Relaxed crystal structures

K2NaSbCl6 (P21/c), relaxed in HSEsol:
{"group": "P2_1/c", "cell": {"a": 7.16, "b": 7.575, "c": 12.605, "beta": 125.1}, "sites": [["K", "4e", 0.2738, 0.0754, 0.7489], ["Na", "2a", 0, 0, 0], ["Sb", "2d", 0.5, 0, 0.5], ["Cl", "4e", 0.1513, 0.0309, 0.2558], ["Cl", "4e", 0.2521, 0.6894, 0.0517], ["Cl", "4e", 0.3693, 0.2071, 0.0539]]}

Cs2SbCl6 (I41/amd), relaxed in HSEsol:
{"group": "I4_1/amd", "origin": 1, "cell": {"a": 10.444, "c": 20.934}, "sites": [["Cs", "16f", 0.2229, 0.25, 0.125], ["Sb", "4a", 0, 0, 0], ["Sb", "4b", 0, 0, 0.5], ["Cl", "8e", 0, 0, 0.1258], ["Cl", "8e", 0, 0, 0.6133], ["Cl", "16h", 0, 0.252, -0.0045], ["Cl", "16h", 0, 0.2273, 0.5006]]}

Cs2AgSbCl6 (Fm-3m), relaxed in HSEsol:
{"group": "Fm-3m", "cell": {"a": 10.594}, "sites": [["Cs", "8c", 0.25, 0.25, 0.25], ["Sb", "4a", 0, 0, 0], ["Ag", "4b", 0.5, 0.5, 0.5], ["Cl", "24e", 0.2477, 0, 0]]}

Cs4AgSb2Cl12 (P4/mmm), relaxed in HSEsol:
{"group": "P4/mmm", "cell": {"a": 7.385, "c": 10.472}, "sites": [["Cs", "4i", 0, 0.5, 0.2403], ["Ag", "1b", 0, 0, 0.5], ["Sb", "1a", 0, 0, 0], ["Sb", "1d", 0.5, 0.5, 0.5], ["Cl", "2g", 0, 0, 0.2462], ["Cl", "2h", 0.5, 0.5, 0.2558], ["Cl", "4j", 0.2426, 0.2426, 0], ["Cl", "4k", 0.2504, 0.2504, 0.5]]}

Cs2SbBrCl5 (I41/amd), relaxed in HSEsol:
{"group": "I4_1/amd", "origin": 1, "cell": {"a": 10.53, "c": 20.889}, "sites": [["Cs", "16f", 0.2209, 0.25, 0.125], ["Sb", "4a", 0, 0, 0], ["Sb", "4b", 0, 0, 0.5], ["Cl", "8e", 0, 0, 0.1259], ["Br", "8e", 0, 0, 0.621], ["Cl", "16h", 0, 0.2497, -0.0041], ["Cl", "16h", 0, 0.227, 0.5004]]}

Cs2InSbCl6 (Fm-3m), relaxed in r2SCAN:
{"group": "Fm-3m", "cell": {"a": 11.187}, "sites": [["Cs", "8c", 0.25, 0.25, 0.25], ["Sb", "4a", 0, 0, 0], ["In", "4b", 0.5, 0.5, 0.5], ["Cl", "24e", 0.2377, 0, 0]]}

Cs4Sb2IBr2Cl9 (I-4m2), relaxed in r2SCAN:
{"group": "I-4m2", "cell": {"a": 10.957, "c": 20.721}, "sites": [["Cs", "16j", 0.2531, 0.2554, 0.1145], ["Sb", "2a", 0, 0, 0], ["Sb", "2b", 0, 0, 0.5], ["Sb", "2c", 0, 0.5, 0.25], ["Sb", "2d", 0, 0.5, 0.75], ["I", "4e", 0, 0, 0.145], ["Cl", "8i", 0.2413, 0, -0.0003], ["Br", "4e", 0, 0, 0.6358], ["Cl", "8i", 0.2427, 0, 0.5002], ["Cl", "4f", 0, 0.5, 0.3666], ["Cl", "8i", 0.2798, 0, 0.7502], ["Br", "4f", 0, 0.5, 0.8745], ["Cl", "8i", 0.2779, 0, 0.2499]]}

Cs2SbICl5 (P4/mmm), relaxed in HSEsol:
{"group": "P4/mmm", "cell": {"a": 7.732, "c": 10.284}, "sites": [["Cs", "4i", 0, 0.5, 0.2225], ["Sb", "1a", 0, 0, 0], ["Sb", "1d", 0.5, 0.5, 0.5], ["I", "2g", 0, 0, 0.291], ["Cl", "2h", 0.5, 0.5, 0.2683], ["Cl", "4j", 0.241, 0.241, 0], ["Cl", "4k", 0.2828, 0.2828, 0.5]]}

Cs4Sb2I3Cl9 (P4mm), relaxed in HSEsol:
{"group": "P4mm", "cell": {"a": 7.792, "c": 10.317}, "sites": [["Cs", "2c", 0.5, 0, 0.219], ["Cs", "2c", 0.5, 0, 0.7711], ["Sb", "1a", 0, 0, -0.0053], ["Sb", "1b", 0.5, 0.5, 0.487], ["I", "1a", 0, 0, 0.2828], ["I", "1a", 0, 0, 0.7034], ["I", "1b", 0.5, 0.5, 0.7544], ["Cl", "1b", 0.5, 0.5, 0.2565], ["Cl", "4d", 0.239, 0.239, -0.0041], ["Cl", "4d", 0.2828, 0.2828, 0.4839]]}

Cs4Sb2IBr2Cl9 (P4/mmm), relaxed in HSEsol:
{"group": "P4/mmm", "cell": {"a": 7.616, "c": 20.788}, "sites": [["Cs", "4i", 0, 0.5, 0.1391], ["Cs", "4i", 0, 0.5, 0.3609], ["Sb", "1c", 0.5, 0.5, 0], ["Sb", "1d", 0.5, 0.5, 0.5], ["Sb", "2g", 0, 0, 0.2476], ["I", "2g", 0, 0, 0.3942], ["Cl", "2g", 0, 0, 0.1237], ["Cl", "8r", 0.2442, 0.2442, 0.2469], ["Br", "4j", 0.2629, 0.2629, 0], ["Cl", "2h", 0.5, 0.5, 0.1151], ["Cl", "4k", 0.2799, 0.2799, 0.5], ["Cl", "2h", 0.5, 0.5, 0.385]]}

Cs4Sb2IBrCl10 (Cmmm), relaxed in HSEsol:
{"group": "Cmmm", "cell": {"a": 10.733, "b": 10.773, "c": 20.76}, "sites": [["Cs", "8m", 0.25, 0.25, 0.1376], ["Cs", "8m", 0.25, 0.25, 0.3599], ["Sb", "2b", 0.5, 0, 0], ["Sb", "2c", 0.5, 0, 0.5], ["Sb", "4k", 0, 0, 0.2462], ["I", "4k", 0, 0, 0.393], ["Cl", "4k", 0, 0, 0.1219], ["Cl", "8o", 0.2451, 0, 0.2455], ["Cl", "8n", 0, 0.2443, 0.2456], ["Br", "4g", 0.2635, 0, 0], ["Cl", "4i", 0, 0.278, 0], ["Cl", "4l", 0, 0.5, 0.1146], ["Cl", "4h", 0.2793, 0, 0.5], ["Cl", "4j", 0, 0.2799, 0.5], ["Cl", "4l", 0, 0.5, 0.3848]]}

Cs4Sb2IBrCl10 (P4mm), relaxed in HSEsol:
{"group": "P4mm", "cell": {"a": 7.637, "c": 10.264}, "sites": [["Cs", "2c", 0.5, 0, 0.224], ["Cs", "2c", 0.5, 0, 0.7751], ["Sb", "1a", 0, 0, -0.0006], ["Sb", "1b", 0.5, 0.5, 0.507], ["I", "1a", 0, 0, 0.2967], ["Br", "1a", 0, 0, 0.7333], ["Cl", "1b", 0.5, 0.5, 0.2748], ["Cl", "1b", 0.5, 0.5, 0.7385], ["Cl", "4d", 0.2437, 0.2437, -0.0016], ["Cl", "4d", 0.28, 0.28, 0.5057]]}

Cs4Sb2IBrCl10 (P4/mmm), relaxed in HSEsol:
{"group": "P4/mmm", "cell": {"a": 7.642, "c": 20.566}, "sites": [["Cs", "4i", 0, 0.5, 0.1354], ["Cs", "4i", 0, 0.5, 0.3592], ["Sb", "1c", 0.5, 0.5, 0], ["Sb", "1d", 0.5, 0.5, 0.5], ["Sb", "2g", 0, 0, 0.2456], ["I", "2g", 0, 0, 0.3924], ["Br", "2g", 0, 0, 0.1114], ["Cl", "8r", 0.2437, 0.2437, 0.2456], ["Cl", "4j", 0.2799, 0.2799, 0], ["Cl", "2h", 0.5, 0.5, 0.1152], ["Cl", "4k", 0.2806, 0.2806, 0.5], ["Cl", "2h", 0.5, 0.5, 0.3839]]}
